Relaxed structures from a DFT study of interstitial H in amorphous In-Ga-Zn oxide (In:Ga:Zn = 1:2:1)

They can include metastable forms and reference structures, such as a clean host or a free molecule. Learned potentials proposed many of the starting structures, and made any amorphous part.

A periodic cell (Ga36HIn18O99Zn18, charge -1), relaxed in r2SCAN:
172
Lattice="12.9293 0 0 0 12.9293 0 0 0 12.9293" pbc="T T T"
Zn 4.961 2.269 0.025
O 6.157 11.302 0.097
In 5.593 5.345 0.356
Zn 12.577 7.43 0.358
Ga 4.706 12.482 0.426
In 9.424 5.865 0.604
O 4.562 7.366 0.56
O 0.857 3.99 0.725
Ga 2.479 10.789 0.698
Ga 7.858 11.94 0.671
In 5.266 9.38 0.76
O 0.654 0.612 1.028
O 11.456 8.995 0.956
O 3.627 4.814 1.064
Ga 12.021 1.546 1.248
O 9.177 7.856 1.337
O 10.312 0.961 1.392
O 5.061 1.008 1.515
O 1.007 7.611 1.572
O 4.097 11.006 1.663
In 2.943 7.09 1.923
O 1.152 10.766 1.933
O 7.523 2.297 2.436
O 6.064 4.87 2.368
O 9.161 4.935 2.464
O 7.779 12.415 2.487
Ga 0.769 12.481 2.509
Ga 0.859 3.654 2.587
Zn 7.826 8.223 2.65
H 3.235 8.735 2.587
Ga 10.542 8.774 2.571
O 6.088 8.909 2.597
Zn 0.617 9.068 2.743
Zn 9.11 1.235 2.829
O 12.338 2.509 2.786
Ga 6.163 1.101 3.047
Ga 7.604 4.042 2.951
In 4.121 4.228 3.048
O 2.448 2.835 3.144
O 9.053 9.765 3.062
O 11.065 7.142 3.469
Zn 3.655 11.474 3.488
O 12.183 12.758 3.477
O 0.505 5.064 3.663
O 3.419 6.048 3.746
O 2.129 12.79 3.737
O 11.838 9.563 3.783
Ga 8.307 11.206 3.85
O 4.913 2.505 3.852
Ga 9.71 5.957 3.9
O 4.711 0.053 4.079
Ga 3.283 1.407 4.076
O 8.358 7.139 4.196
Ga 5.631 9.366 4.326
Ga 11.834 1.548 4.436
O 10.001 1.766 4.486
O 1.009 8.091 4.49
O 3.951 10.004 4.668
O 6.717 10.806 4.729
O 7.041 1.031 4.803
O 7.663 4.096 4.805
Ga 12.071 7.875 4.898
In 11.608 11.309 4.943
Zn 12.041 4.644 5.037
O 9.561 11.93 4.962
In 1.701 6.024 5.125
O 10.176 4.924 5.316
O 6.007 7.884 5.348
O 12.678 2.897 5.436
Zn 4.7 6.507 5.359
In 6.057 2.983 5.546
In 2.35 9.217 5.682
Zn 1.255 12.65 5.687
O 0.826 10.734 5.766
In 5.897 12.446 5.835
In 8.827 0.825 5.946
O 2.454 1.406 5.88
O 4.939 4.696 5.89
Ga 7.766 7.515 5.853
O 12.304 0.4 5.965
O 12.643 6.308 5.969
O 3.068 7.259 6.265
O 2.11 4.364 6.395
Ga 8.694 4.361 6.365
O 11.021 8.315 6.378
Ga 1.228 2.798 6.469
O 4.987 1.581 6.835
O 8.134 8.981 6.929
O 8.033 6.054 6.966
O 4.314 11.9 7.042
O 11.366 11.224 7.065
O 7.594 12.501 7.093
O 7.462 2.78 7.181
Ga 3.452 0.569 7.356
Zn 3.73 4.629 7.384
Ga 11.409 0.103 7.584
O 9.937 1.205 7.725
In 10.086 9.669 7.674
O 1.719 12.495 7.745
In 12.139 7.152 7.835
O 2.443 9.462 7.804
O 4.951 8.508 8.006
In 0.623 10.643 7.99
O 9.535 4.251 8.072
O 0.856 2.416 8.226
Ga 3.201 7.616 8.215
Ga 6.745 8.779 8.219
Zn 4.336 10.368 8.198
Ga 6.054 2.167 8.269
O 1.174 6.934 8.476
O 3.831 5.928 8.749
Ga 8.753 6.019 8.712
O 12.065 9.2 8.7
Ga 7.697 11.823 8.752
Ga 9.696 2.644 8.95
O 6.461 10.463 8.911
Ga 1.196 0.774 9.079
O 4.94 3.433 9.067
O 10.495 6.695 9.124
O 9.389 11.013 9.077
O 12.36 12.848 9.123
O 6.132 0.62 9.233
O 3.153 1.149 9.177
O 7.775 7.679 9.256
Zn 5.446 5.239 9.618
Zn 0.088 3.52 9.651
O 11.312 2.525 9.818
O 7.563 5.229 9.985
Zn 3.331 2.922 10.142
O 4.114 10.96 10.143
Zn 4.333 12.868 10.136
O 3.064 8.107 10.23
In 1.334 6.201 10.345
O 1.024 10.434 10.255
O 8.404 2.455 10.375
Ga 12.408 9.439 10.519
O 1.841 4.091 10.574
O 12.347 5.136 10.569
Ga 11.89 0.999 10.725
Ga 2.724 9.883 10.708
O 7.745 11.973 10.658
O 0.816 1.137 10.873
Ga 11.112 6.589 10.937
Zn 6.202 10.594 10.926
Ga 9.611 11.411 10.979
In 7.021 0.986 11.079
In 7.323 7.299 11.222
O 12.64 7.741 11.221
O 10.38 0.152 11.311
O 5.27 6.199 11.267
O 10.907 10.069 11.311
Ga 7.81 4.085 11.432
Ga 3.85 7.3 11.718
O 9.567 7.531 11.658
O 5.088 0.608 11.776
O 6.142 8.898 11.803
O 2.369 6.189 12.137
O 3.176 2.616 12.229
O 6.196 3.495 12.156
Zn 12.205 4.193 12.416
Zn 1.897 1.075 12.488
In 9.64 1.841 12.531
O 11.765 2.298 12.474
O 9.319 3.918 12.476
O 3.045 9.467 12.504
Ga 2.368 4.303 12.611
O 7.523 5.866 12.71
Ga 9.976 9.08 12.743
O 8.951 10.694 12.745
O 2.903 12.345 12.723
O 11.383 5.922 12.842
O 7.914 0.727 12.902

A periodic cell (Ga36HIn18O99Zn18, charge -1), relaxed in HSE06:
172
Lattice="12.9293 0 0 0 12.9293 0 0 0 12.9293" pbc="T T T"
Zn 4.832 2.361 0.042
O 6.159 11.311 0.101
In 5.662 5.299 0.323
Zn 12.584 7.44 0.38
Ga 4.719 12.51 0.436
In 9.44 5.85 0.613
O 4.497 7.292 0.633
Ga 7.867 11.955 0.643
O 0.909 4 0.741
Ga 2.513 10.788 0.744
O 3.906 4.28 0.828
In 5.27 9.377 0.752
O 0.643 0.598 1.023
O 11.439 8.992 0.996
Ga 12.031 1.562 1.23
O 9.166 7.834 1.349
O 10.322 1.003 1.377
O 5.046 1.038 1.519
O 1.044 7.71 1.555
O 4.129 11.025 1.691
O 1.168 10.786 1.952
In 2.955 7.361 2.084
O 6.082 4.928 2.367
O 7.503 2.321 2.453
O 9.156 4.944 2.472
O 7.81 12.41 2.453
Ga 0.766 12.497 2.513
Ga 0.857 3.664 2.6
Ga 10.492 8.749 2.59
O 6.053 8.892 2.594
Zn 7.793 8.187 2.655
H 3.283 8.952 2.707
Zn 0.506 9.123 2.733
Zn 9.09 1.229 2.798
O 12.364 2.495 2.781
In 4.129 4.225 2.931
Ga 7.596 4.062 2.964
Ga 6.12 1.167 3.057
O 9.009 9.734 3.077
O 2.451 2.869 3.16
O 11.051 7.143 3.499
Zn 3.665 11.512 3.508
O 12.178 12.748 3.474
O 3.392 6.026 3.65
O 0.484 5.066 3.679
O 2.115 12.813 3.748
O 11.787 9.563 3.809
Ga 8.28 11.205 3.812
O 4.902 2.557 3.859
Ga 9.699 5.953 3.915
O 4.692 0.105 4.102
Ga 3.268 1.441 4.096
O 8.351 7.133 4.215
Ga 5.614 9.383 4.325
Ga 11.823 1.548 4.423
O 9.995 1.751 4.466
O 0.998 8.096 4.473
O 3.938 10.026 4.69
O 6.689 10.833 4.703
O 7.027 1.047 4.803
O 7.648 4.114 4.813
Ga 12.066 7.874 4.92
In 11.561 11.323 4.924
O 9.525 11.944 4.912
Zn 12.033 4.646 5.08
In 1.692 6.012 5.116
O 10.161 4.915 5.321
O 5.998 7.894 5.329
O 12.674 2.89 5.433
Zn 4.699 6.505 5.364
In 6.04 3.017 5.553
In 2.335 9.212 5.676
Zn 1.237 12.628 5.682
O 0.805 10.703 5.806
In 5.905 12.469 5.836
O 12.298 0.39 5.944
In 8.819 0.808 5.914
O 2.45 1.411 5.887
O 4.938 4.721 5.92
Ga 7.748 7.523 5.862
O 12.654 6.32 5.991
O 3.055 7.254 6.234
O 2.1 4.368 6.395
Ga 8.674 4.372 6.377
O 11.03 8.309 6.414
Ga 1.225 2.798 6.463
O 4.986 1.587 6.824
O 8.124 8.979 6.945
O 8.039 6.072 6.978
O 11.265 11.233 7.005
O 4.344 11.903 7.048
O 7.587 12.521 7.109
O 7.428 2.829 7.186
Ga 3.462 0.559 7.339
Zn 3.719 4.627 7.403
Ga 11.385 0.087 7.542
O 9.932 1.213 7.679
In 10.077 9.674 7.678
O 1.722 12.465 7.718
O 2.463 9.437 7.798
In 12.15 7.172 7.856
O 4.964 8.516 8.017
In 0.666 10.622 8.009
O 9.535 4.255 8.069
O 0.858 2.399 8.211
Ga 3.209 7.625 8.219
Zn 4.351 10.376 8.222
Ga 6.032 2.189 8.262
Ga 6.754 8.792 8.25
O 1.166 6.954 8.517
O 3.836 5.956 8.748
Ga 8.767 6.027 8.716
O 12.084 9.244 8.704
Ga 7.692 11.846 8.773
Ga 9.705 2.638 8.919
Ga 1.187 0.75 9.032
O 4.893 3.462 9.02
O 6.475 10.469 8.953
O 3.146 1.103 9.144
O 10.512 6.695 9.136
O 9.365 10.984 9.098
O 12.35 12.807 9.061
O 6.127 0.681 9.267
O 7.778 7.682 9.278
Zn 0.073 3.511 9.647
Zn 5.439 5.248 9.629
O 11.323 2.492 9.779
O 7.576 5.234 9.978
Zn 3.289 2.88 10.072
O 4.114 10.952 10.161
Zn 4.344 12.871 10.161
O 3.063 8.078 10.301
O 1.062 10.405 10.28
O 8.456 2.443 10.357
In 1.336 6.186 10.366
O 1.82 4.087 10.508
Ga 12.425 9.448 10.529
O 12.346 5.143 10.592
Ga 11.884 0.951 10.655
O 7.75 12.037 10.66
O 0.788 1.058 10.822
Ga 2.758 9.86 10.761
Ga 11.128 6.597 10.954
Zn 6.247 10.61 10.97
Ga 9.607 11.412 10.979
In 6.987 1.071 11.123
In 7.348 7.3 11.236
O 12.647 7.749 11.236
O 10.408 0.135 11.312
O 5.292 6.205 11.297
O 10.927 10.078 11.325
Ga 7.86 4.062 11.389
O 9.588 7.539 11.669
O 5.082 0.617 11.801
Ga 3.825 7.226 11.777
O 6.196 8.894 11.856
O 3.078 2.484 12.066
O 6.275 3.387 12.071
O 2.392 6.074 12.152
Zn 1.85 0.973 12.435
Zn 12.228 4.21 12.442
In 9.678 1.844 12.498
O 11.791 2.319 12.465
O 9.351 3.922 12.457
Ga 2.385 4.186 12.548
O 3.104 9.462 12.565
O 7.557 5.853 12.694
Ga 9.992 9.089 12.743
O 8.946 10.687 12.724
O 2.918 12.309 12.735
O 7.961 0.734 12.884
O 11.397 5.934 12.875

A periodic cell (Ga36HIn18O99Zn18, charge -1), relaxed in r2SCAN:
172
Lattice="12.9293 0 0 0 12.9293 0 0 0 12.9293" pbc="T T T"
Zn 5.081 2.246 0.02
O 11.421 5.925 0.007
O 7.411 6.319 0.131
O 6.163 11.232 0.088
Ga 4.755 12.453 0.425
In 5.618 5.381 0.467
Zn 12.564 7.468 0.454
In 9.394 5.918 0.597
Ga 2.438 10.803 0.568
O 0.949 4.063 0.726
O 4.445 7.421 0.692
Ga 7.855 11.946 0.694
H 12.203 12.621 0.739
In 5.287 9.37 0.784
O 11.52 9.065 1
O 3.658 4.705 1.106
Ga 12.023 1.215 1.243
O 1.168 1.137 1.389
O 9.278 7.921 1.38
O 5.095 0.967 1.497
O 10.166 1.106 1.511
O 1.126 7.872 1.522
In 2.689 6.623 1.571
O 4.029 10.97 1.592
O 1.201 10.9 1.891
O 7.507 2.375 2.478
Ga 0.862 3.466 2.548
O 6.013 4.958 2.496
O 9.148 4.976 2.476
O 7.57 12.382 2.49
Ga 0.901 12.635 2.501
Zn 7.859 8.224 2.635
Ga 10.549 8.84 2.601
O 6.11 8.89 2.592
O 12.254 2.445 2.732
Zn 0.579 9.238 2.747
Ga 6.245 1.012 3.02
Zn 9.204 1.643 2.985
Ga 7.565 4.135 2.991
O 9.038 9.804 3.083
In 4.129 4.253 3.246
O 2.461 2.885 3.342
O 0.483 5.012 3.524
O 11.083 7.192 3.482
Zn 3.678 11.46 3.466
O 12.318 12.809 3.535
O 3.33 6.203 3.573
O 4.959 2.426 3.83
O 11.835 9.628 3.815
Ga 8.293 11.261 3.834
O 2.198 12.765 3.848
Ga 9.739 5.986 3.909
Ga 3.342 1.383 4.12
O 4.78 12.914 4.077
O 8.376 7.16 4.21
Ga 5.658 9.362 4.314
Ga 11.889 1.577 4.448
O 1.002 8.152 4.443
O 3.876 9.809 4.425
O 10.069 1.899 4.658
O 6.726 10.78 4.744
O 7.088 1.041 4.825
O 7.664 4.152 4.839
O 9.611 12.025 4.844
Ga 12.068 7.926 4.913
Zn 12.062 4.641 4.974
In 1.643 6.063 4.955
In 11.638 11.383 4.955
Zn 4.665 6.601 5.141
O 10.203 4.957 5.334
O 12.742 2.919 5.423
O 6.018 7.889 5.356
In 6.087 2.95 5.519
O 4.808 4.681 5.48
In 2.353 9.214 5.689
Zn 1.293 12.672 5.742
O 0.852 10.742 5.807
In 5.949 12.437 5.844
O 12.656 6.337 5.922
Ga 7.78 7.503 5.872
O 12.332 0.43 6.028
In 8.867 0.807 5.978
O 2.525 1.419 5.961
O 3.065 7.214 6.219
O 2.053 4.429 6.274
Ga 8.725 4.367 6.392
O 11.025 8.319 6.407
Ga 1.282 2.814 6.469
O 5.033 1.627 6.934
O 8.051 6.061 7.018
O 8.145 8.961 6.955
O 4.308 11.892 6.98
O 7.715 12.303 6.965
O 7.508 2.832 7.135
Zn 3.687 4.858 7.068
O 11.371 11.243 7.074
Ga 3.51 0.564 7.443
Ga 11.42 0.113 7.638
In 10.084 9.695 7.689
O 9.938 1.201 7.783
In 12.176 7.135 7.833
O 2.45 9.423 7.811
O 1.738 12.5 7.807
O 4.953 8.509 8.014
In 0.624 10.646 7.995
O 9.54 4.264 8.127
Ga 3.241 7.573 8.184
Ga 6.753 8.78 8.233
Zn 4.361 10.391 8.181
Ga 6.207 2.157 8.305
O 0.946 2.475 8.256
O 1.207 6.858 8.509
O 4.015 5.869 8.577
O 12.063 9.182 8.701
Ga 7.687 11.861 8.736
Ga 8.794 6.042 8.764
O 6.435 10.481 8.866
Ga 9.768 2.652 8.986
O 6.576 0.556 9.074
Ga 1.183 0.813 9.107
O 9.408 11.08 9.073
O 10.555 6.665 9.175
O 12.368 12.894 9.183
O 3.188 1.098 9.275
O 7.79 7.717 9.317
O 5.248 3.282 9.402
Zn 0.175 3.555 9.702
Zn 5.442 5.186 9.668
O 11.378 2.563 9.851
O 7.612 5.296 10.101
O 4.039 10.897 10.119
Zn 3.47 2.896 10.161
O 3.055 7.98 10.204
O 0.994 10.412 10.226
O 8.43 2.427 10.386
In 1.36 6.27 10.452
Ga 12.375 9.425 10.519
O 1.997 4.154 10.586
Ga 2.666 9.765 10.614
Zn 3.771 12.735 10.607
O 12.43 5.122 10.682
O 7.713 11.786 10.728
Ga 11.884 1.043 10.829
O 0.84 1.168 10.93
Zn 6.097 10.543 10.868
In 7.07 0.831 11.031
Ga 11.157 6.558 11.002
Ga 9.6 11.416 11.004
O 10.313 0.198 11.306
Ga 7.801 3.95 11.345
O 5.247 6.136 11.33
In 7.281 7.279 11.259
O 12.666 7.751 11.265
O 10.879 10.052 11.314
O 5.14 0.564 11.736
O 9.605 7.498 11.71
O 5.806 8.798 11.695
Ga 3.985 7.425 11.755
O 3.29 2.585 12.203
O 6.286 3.592 12.335
O 2.435 6.223 12.258
O 2.931 9.429 12.423
O 11.758 2.25 12.54
O 9.251 4.008 12.474
Zn 12.23 4.158 12.542
O 2.946 12.346 12.543
Zn 1.901 1.176 12.572
In 9.608 1.894 12.629
Ga 2.444 4.24 12.552
Ga 10.01 9.092 12.792
O 8.99 10.706 12.829
O 7.873 0.73 12.898

A periodic cell (Ga36HIn18O99Zn18, charge -1), relaxed in HSE06:
172
Lattice="12.9293 0 0 0 12.9293 0 0 0 12.9293" pbc="T T T"
Zn 5.082 2.243 0.009
O 11.403 5.928 0.001
O 7.416 6.299 0.117
O 6.176 11.238 0.097
Zn 12.56 7.472 0.447
Ga 4.772 12.455 0.422
In 5.622 5.377 0.457
In 9.39 5.916 0.603
Ga 2.456 10.811 0.568
O 0.95 4.07 0.738
O 4.436 7.436 0.681
Ga 7.868 11.955 0.687
In 5.302 9.371 0.78
H 12.195 12.605 0.807
O 11.51 9.059 1.006
O 3.659 4.727 1.095
Ga 12.031 1.229 1.241
O 1.165 1.118 1.377
O 9.274 7.914 1.378
O 5.111 0.964 1.492
O 10.179 1.145 1.498
O 1.118 7.836 1.538
In 2.703 6.633 1.569
O 4.046 10.964 1.583
O 1.222 10.895 1.892
O 7.499 2.376 2.5
O 6.001 4.943 2.479
O 9.126 4.992 2.481
O 7.593 12.39 2.484
Ga 0.889 12.627 2.494
Ga 0.859 3.481 2.564
Zn 7.862 8.219 2.647
Ga 10.543 8.831 2.604
O 6.11 8.892 2.586
O 12.278 2.428 2.745
Zn 0.574 9.23 2.738
Ga 6.235 1.021 3.028
Zn 9.193 1.625 2.973
Ga 7.553 4.137 2.997
O 9.038 9.798 3.077
In 4.126 4.253 3.241
O 2.467 2.891 3.33
O 11.068 7.195 3.5
Zn 3.677 11.465 3.457
O 0.468 5.004 3.553
O 3.311 6.19 3.565
O 12.33 12.794 3.558
O 4.948 2.429 3.838
O 11.832 9.623 3.819
Ga 8.288 11.253 3.82
O 2.198 12.77 3.836
Ga 9.727 5.986 3.918
Ga 3.332 1.387 4.12
O 4.778 12.921 4.076
O 8.376 7.166 4.227
Ga 5.651 9.363 4.305
O 3.872 9.816 4.432
Ga 11.889 1.568 4.454
O 0.995 8.151 4.456
O 10.067 1.858 4.648
O 6.717 10.783 4.726
O 7.08 1.042 4.84
O 7.643 4.157 4.841
O 9.603 12.002 4.839
Ga 12.063 7.926 4.921
Zn 12.051 4.638 5.014
In 1.629 6.064 4.957
In 11.628 11.377 4.95
Zn 4.655 6.6 5.13
O 10.18 4.943 5.331
O 6.015 7.888 5.338
O 12.728 2.909 5.442
In 6.075 2.953 5.521
O 4.798 4.681 5.469
In 2.353 9.204 5.683
Zn 1.286 12.662 5.736
O 0.857 10.727 5.825
In 5.95 12.434 5.833
O 12.649 6.344 5.937
Ga 7.768 7.506 5.881
O 12.336 0.427 6.029
In 8.87 0.776 5.963
O 2.518 1.418 5.958
O 3.059 7.211 6.214
O 2.037 4.43 6.27
Ga 8.698 4.373 6.399
O 11.037 8.326 6.422
Ga 1.277 2.813 6.469
O 5.018 1.649 6.942
O 8.048 6.069 7.026
O 8.15 8.953 6.968
O 4.329 11.909 6.988
O 7.703 12.305 6.962
O 7.468 2.876 7.141
Zn 3.673 4.868 7.053
O 11.35 11.251 7.052
Ga 3.51 0.57 7.439
Ga 11.418 0.113 7.627
In 10.09 9.708 7.678
O 9.932 1.202 7.764
In 12.172 7.146 7.843
O 2.465 9.413 7.796
O 1.739 12.494 7.805
O 4.971 8.521 8
In 0.652 10.632 7.991
O 9.524 4.259 8.127
Ga 3.269 7.585 8.182
Ga 6.767 8.786 8.248
Zn 4.376 10.399 8.186
Ga 6.191 2.17 8.308
O 0.958 2.476 8.258
O 1.184 6.865 8.53
O 4.025 5.882 8.559
O 12.07 9.202 8.692
Ga 7.692 11.865 8.732
Ga 8.792 6.036 8.77
O 6.448 10.483 8.879
Ga 9.764 2.648 8.977
O 6.609 0.579 9.072
Ga 1.182 0.809 9.096
O 9.405 11.07 9.068
O 10.556 6.654 9.177
O 12.365 12.906 9.166
O 3.185 1.087 9.271
O 7.775 7.702 9.328
O 5.233 3.287 9.409
Zn 0.168 3.556 9.699
Zn 5.437 5.19 9.668
O 11.375 2.558 9.838
O 7.62 5.293 10.112
O 4.041 10.894 10.12
Zn 3.458 2.886 10.166
O 3.071 7.987 10.202
O 1.002 10.398 10.21
O 8.442 2.429 10.396
In 1.347 6.261 10.452
Ga 12.376 9.427 10.51
O 1.99 4.157 10.598
Ga 2.673 9.764 10.615
Zn 3.79 12.733 10.605
O 12.428 5.125 10.689
O 7.73 11.797 10.722
Ga 11.891 1.042 10.813
O 0.842 1.146 10.919
Zn 6.128 10.541 10.879
In 7.089 0.83 11.026
Ga 11.153 6.563 11.005
Ga 9.613 11.419 11
O 10.332 0.194 11.304
O 5.249 6.145 11.333
In 7.285 7.275 11.266
O 12.657 7.755 11.261
O 10.888 10.056 11.314
Ga 7.808 3.951 11.355
O 5.162 0.565 11.73
O 9.605 7.51 11.71
O 5.852 8.806 11.72
Ga 3.968 7.408 11.755
O 3.284 2.589 12.208
O 2.428 6.225 12.246
O 6.287 3.597 12.336
O 2.914 9.435 12.42
O 11.77 2.247 12.531
O 9.25 3.998 12.488
Zn 12.231 4.165 12.55
O 2.97 12.348 12.547
Zn 1.904 1.168 12.567
In 9.626 1.895 12.614
Ga 2.438 4.242 12.558
Ga 10.01 9.095 12.79
O 8.998 10.711 12.822
O 7.901 0.73 12.881

A periodic cell (Ga36HIn18O99Zn18, charge -1), relaxed in r2SCAN:
172
Lattice="12.9293 0 0 0 12.9293 0 0 0 12.9293" pbc="T T T"
Zn 5.072 2.209 0.057
O 7.434 6.292 0.178
O 6.219 11.25 0.215
Zn 12.63 7.521 0.336
In 5.613 5.417 0.521
Ga 4.754 12.407 0.453
O 0.954 3.854 0.584
In 9.435 5.864 0.621
Ga 2.432 10.732 0.568
Ga 7.918 11.928 0.708
O 4.407 7.457 0.764
In 5.383 9.343 0.823
O 0.663 0.69 1.045
O 11.518 9.05 0.99
Ga 11.991 1.577 1.225
O 3.639 4.743 1.156
O 10.3 0.968 1.377
O 9.315 7.841 1.424
O 5.086 0.923 1.532
O 1.078 7.883 1.562
O 4.024 10.89 1.586
In 2.649 6.646 1.675
O 1.169 10.842 1.88
Ga 0.957 3.54 2.43
O 7.532 2.306 2.47
O 6.082 4.898 2.511
O 9.24 4.911 2.53
O 7.831 12.423 2.522
Ga 0.806 12.541 2.505
Ga 10.579 8.734 2.598
O 6.185 8.816 2.619
O 12.337 2.605 2.73
Zn 7.909 8.077 2.714
Zn 9.126 1.24 2.837
Zn 0.576 9.224 2.798
H 0.027 5.773 2.89
Ga 7.648 4.058 3.01
O 0.879 5.331 3.048
Ga 6.193 1.073 3.058
O 9.072 9.69 3.146
O 2.467 2.901 3.242
In 4.189 4.307 3.295
Zn 3.67 11.456 3.437
O 11.213 7.062 3.462
O 12.245 12.861 3.495
O 3.402 6.242 3.644
O 2.191 12.812 3.693
O 4.922 2.434 3.845
O 11.817 9.579 3.842
Ga 8.355 11.17 3.854
Ga 9.886 5.847 4.002
Ga 3.32 1.39 4.085
O 4.751 12.912 4.084
O 8.524 7.062 4.28
Ga 5.688 9.338 4.306
Ga 11.848 1.701 4.447
O 3.918 9.831 4.435
O 10.012 1.81 4.478
O 1.039 8.184 4.482
O 6.731 10.79 4.684
O 7.027 1.042 4.842
O 7.648 4.092 4.859
Ga 12.091 7.897 4.938
In 11.66 11.393 4.933
O 9.63 11.966 4.889
In 1.701 6.111 5.015
Zn 4.727 6.625 5.233
O 12.728 3.1 5.344
O 6.107 7.894 5.356
O 4.858 4.7 5.491
O 10.154 4.876 5.518
In 6.053 2.937 5.559
In 2.391 9.26 5.706
O 0.884 10.816 5.735
Zn 1.264 12.731 5.739
O 12.719 6.291 5.808
In 5.936 12.392 5.827
In 8.85 0.802 5.908
O 2.493 1.414 5.882
Ga 7.862 7.491 5.896
O 12.298 0.523 5.986
O 2.167 4.377 6.114
O 3.106 7.259 6.237
Ga 1.266 2.834 6.406
Zn 11.837 4.545 6.408
O 11.039 8.196 6.435
Ga 8.594 4.377 6.468
O 7.702 12.306 6.929
O 4.938 1.728 6.998
O 8.192 8.948 6.986
O 4.301 11.924 6.986
Zn 3.705 4.813 7.079
O 7.946 6.065 7.085
O 11.443 11.242 7.065
O 7.466 2.815 7.178
Ga 3.476 0.581 7.45
Ga 11.387 0.134 7.589
O 9.881 1.206 7.717
In 10.161 9.641 7.7
O 2.454 9.494 7.809
O 1.714 12.579 7.787
In 12.195 6.928 7.864
O 4.942 8.532 7.988
In 0.628 10.678 7.974
O 0.922 2.568 8.191
O 9.405 4.264 8.213
Ga 3.25 7.558 8.2
Ga 6.749 8.767 8.22
Zn 4.364 10.41 8.184
Ga 6.164 2.152 8.356
O 4.09 5.862 8.531
O 1.314 6.887 8.479
O 12.104 9.123 8.655
Ga 7.71 11.849 8.697
Zn 12.346 3.98 8.822
Ga 8.709 6.06 8.834
O 6.443 10.485 8.832
Ga 9.585 2.603 8.972
O 9.443 11.092 9.026
O 12.345 0.059 9.115
O 6.582 0.528 9.061
Ga 1.158 0.944 9.074
O 10.457 6.697 9.227
O 3.175 1.102 9.301
O 7.727 7.719 9.36
O 5.316 3.252 9.543
O 11.233 2.618 9.767
Zn 5.353 5.184 9.788
O 4.045 10.885 10.133
Zn 3.515 2.841 10.228
O 7.545 5.309 10.189
O 3.079 7.959 10.203
O 0.991 10.426 10.192
O 8.349 2.394 10.444
In 1.415 6.167 10.394
O 12.45 5.112 10.536
Ga 12.386 9.404 10.465
Ga 2.654 9.741 10.566
Zn 3.719 12.71 10.631
Ga 11.874 1.132 10.715
O 2.403 4.327 10.692
O 7.739 11.755 10.712
Zn 6.138 10.513 10.828
O 0.81 1.15 10.902
In 7.026 0.768 11.039
Ga 11.146 6.57 10.989
Ga 9.636 11.411 10.965
O 12.67 7.743 11.228
O 10.35 0.203 11.258
In 7.27 7.287 11.321
O 10.901 10.044 11.281
Ga 7.723 3.943 11.403
O 5.168 6.193 11.425
O 9.592 7.511 11.745
O 5.118 0.506 11.762
O 5.924 8.863 11.769
Ga 3.814 7.41 11.867
O 3.26 2.489 12.312
Zn 12.317 4.168 12.285
O 11.705 2.322 12.447
O 6.217 3.602 12.404
O 2.283 6.309 12.376
O 2.862 9.375 12.38
Zn 1.864 1.139 12.522
In 9.586 1.864 12.532
O 9.192 3.965 12.513
Ga 2.528 4.251 12.569
O 2.931 12.314 12.598
Ga 10.023 9.081 12.78
O 9.043 10.707 12.823
O 7.886 0.706 12.899
O 11.458 5.898 12.866
